Relaxed structures: P42/ncm AuI(001) on P3121 BaZnO2(01-12)

4 cells of AuI(001) on 1 of BaZnO2(01-12), with [110] along [2-1-10]; the film is strained by +0.6% and −3.1% in the plane and +1.4% along its normal. The learned potential PET-MAD placed the film on the substrate, for up to three pairs of terminations. DFT then relaxed up to 6 Å on each side of the interface, with the rest of the substrate held and the rest of the film rigid, and the same atoms of each slab alone.

The interface (24 Au, 21 Ba, 24 I, 42 O and 21 Zn atoms), relaxed in r2SCAN+rVV10:
132
Lattice="5.8628 0 0 0 12.1664 0 0 0 53.76" pbc="T T F"
O 5.494 4.646 7.154
O 2.184 8.601 7.475
Ba 0.951 2.705 7.941
Ba 0.938 6.504 8.052
O 4.271 2.102 8.242
Zn 3.776 8.876 8.234
Zn 4.161 4.153 8.319
Ba 0.9 10.531 8.283
O 4.136 10.837 8.437
Zn 3.622 0.426 8.467
O 2.493 4.559 9.14
O 5.131 8.227 9.321
O 1.939 0.644 9.524
O 5.36 4.191 10.16
Zn 1.229 4.691 10.716
Ba 3.975 6.27 10.948
Zn 0.51 8.388 10.924
O 1.283 10.137 10.855
Ba 3.809 2.365 10.96
O 1.332 6.688 11.06
Ba 3.903 10.457 11.08
Zn 1.193 12.135 11.154
O 5.353 0.359 11.922
O 2.119 3.97 12.258
O 5.044 8.648 12.457
O 2.423 0.03 12.791
Zn 4.147 0.458 13.513
O 4.259 5.894 13.607
Zn 3.432 4.169 13.74
Ba 1.014 6.25 13.705
Ba 0.904 10.252 13.74
Ba 1.014 2.089 13.775
O 4.259 2.444 13.874
Zn 4.147 7.881 13.967
O 2.423 8.308 14.69
O 5.044 11.857 15.024
O 2.112 4.41 15.253
O 5.354 7.959 15.587
Zn 1.215 8.387 16.31
O 1.328 1.656 16.403
Ba 3.945 2.012 16.502
Ba 3.836 6.015 16.537
Zn 0.501 12.098 16.537
Ba 3.945 10.017 16.572
O 1.328 10.373 16.671
Zn 1.215 3.643 16.764
O 5.354 4.071 17.486
O 2.112 7.619 17.821
O 5.044 0.172 18.049
O 2.423 3.721 18.384
Zn 4.147 4.149 19.106
O 4.259 9.585 19.2
Ba 0.904 1.777 19.333
Zn 3.432 7.86 19.333
Ba 1.014 9.941 19.298
Ba 1.014 5.78 19.368
O 4.259 6.135 19.467
Zn 4.147 11.572 19.561
O 2.423 11.999 20.283
O 5.044 3.382 20.617
O 2.112 8.076 20.815
O 5.361 11.659 21.164
Zn 1.2 12.072 21.932
Ba 3.914 1.565 22.014
O 1.316 5.361 22
Zn 0.518 3.641 22.143
Ba 3.946 5.731 22.113
Ba 3.812 9.682 22.102
O 1.296 1.899 22.224
Zn 1.205 7.36 22.339
O 5.333 7.792 22.958
O 2.013 11.405 23.55
O 5.12 3.825 23.722
O 2.455 7.513 23.93
O 4.161 1.233 24.64
Zn 4.152 7.911 24.715
Zn 3.672 11.632 24.672
Ba 0.934 1.515 24.835
O 4.332 9.945 24.799
Zn 3.803 3.175 24.867
Ba 0.868 5.561 24.952
Ba 1.022 9.396 25.077
O 2.173 3.52 25.527
O 5.415 7.407 25.979
I 2.42 11.942 27.848
I 5.246 2.817 28.024
I 2.526 5.863 28.14
I 5.185 8.883 28.137
Au 2.325 1.213 30.124
Au 2.285 10.489 30.126
Au 5.266 1.294 30.194
Au 2.378 4.258 30.202
Au 5.328 4.307 30.222
Au 2.389 7.455 30.225
Au 5.227 10.481 30.225
Au 5.344 7.367 30.274
I 2.35 2.713 32.313
I 2.339 9.015 32.337
I 5.309 5.808 32.387
I 5.277 12.034 32.411
I 5.3 2.868 35.149
I 2.369 5.91 35.149
I 5.3 8.951 35.149
I 2.369 11.993 35.149
Au 0.898 2.877 37.339
Au 3.832 2.88 37.333
Au 0.901 5.922 37.333
Au 3.83 5.918 37.339
Au 0.898 8.96 37.339
Au 3.832 8.963 37.333
Au 0.901 12.005 37.333
Au 3.83 12.002 37.339
I 2.368 2.88 39.522
I 5.3 5.922 39.522
I 2.368 8.963 39.522
I 5.3 12.005 39.522
I 5.296 2.876 42.286
I 2.365 5.918 42.286
I 5.296 8.959 42.286
I 2.365 12.001 42.286
Au 5.295 1.349 44.447
Au 2.363 1.362 44.444
Au 2.363 4.391 44.447
Au 5.295 4.403 44.444
Au 2.363 7.445 44.444
Au 5.295 7.432 44.447
Au 2.363 10.474 44.447
Au 5.295 10.487 44.444
I 2.357 2.878 46.616
I 5.288 5.92 46.616
I 2.357 8.961 46.616
I 5.288 12.003 46.616

The strained slab of P42/ncm AuI(001) alone (24 Au and 24 I atoms), relaxed in r2SCAN+rVV10:
48
Lattice="5.8628 0 0 0 12.1664 0 0 0 32" pbc="T T F"
I 5.299 2.884 6.732
I 2.368 5.925 6.732
I 5.299 8.967 6.732
I 2.368 12.008 6.732
Au 2.371 1.359 8.889
Au 5.303 1.366 8.889
Au 2.371 4.408 8.889
Au 5.303 4.401 8.889
Au 2.371 7.443 8.889
Au 5.303 7.45 8.889
Au 2.371 10.491 8.889
Au 5.303 10.484 8.889
I 2.373 2.884 11.037
I 5.305 5.926 11.037
I 2.373 8.967 11.037
I 5.305 12.009 11.037
I 5.311 2.898 13.805
I 2.379 5.94 13.805
I 5.311 8.982 13.805
I 2.379 12.023 13.805
Au 0.909 2.907 15.995
Au 3.843 2.911 15.989
Au 3.841 5.949 15.995
Au 0.911 5.952 15.989
Au 0.909 8.991 15.995
Au 3.843 8.994 15.989
Au 0.911 12.035 15.989
Au 3.841 12.032 15.995
I 2.379 2.911 18.178
I 5.31 5.952 18.178
I 2.379 8.994 18.178
I 5.31 12.035 18.178
I 5.307 2.907 20.942
I 2.376 5.948 20.942
I 5.307 8.99 20.942
I 2.376 12.031 20.942
Au 2.374 1.392 23.1
Au 5.305 1.38 23.103
Au 2.374 4.421 23.103
Au 5.305 4.434 23.1
Au 2.374 7.475 23.1
Au 5.305 7.463 23.103
Au 2.374 10.505 23.103
Au 5.305 10.517 23.1
I 2.368 2.909 25.272
I 5.299 5.95 25.272
I 2.368 8.992 25.272
I 5.299 12.034 25.272
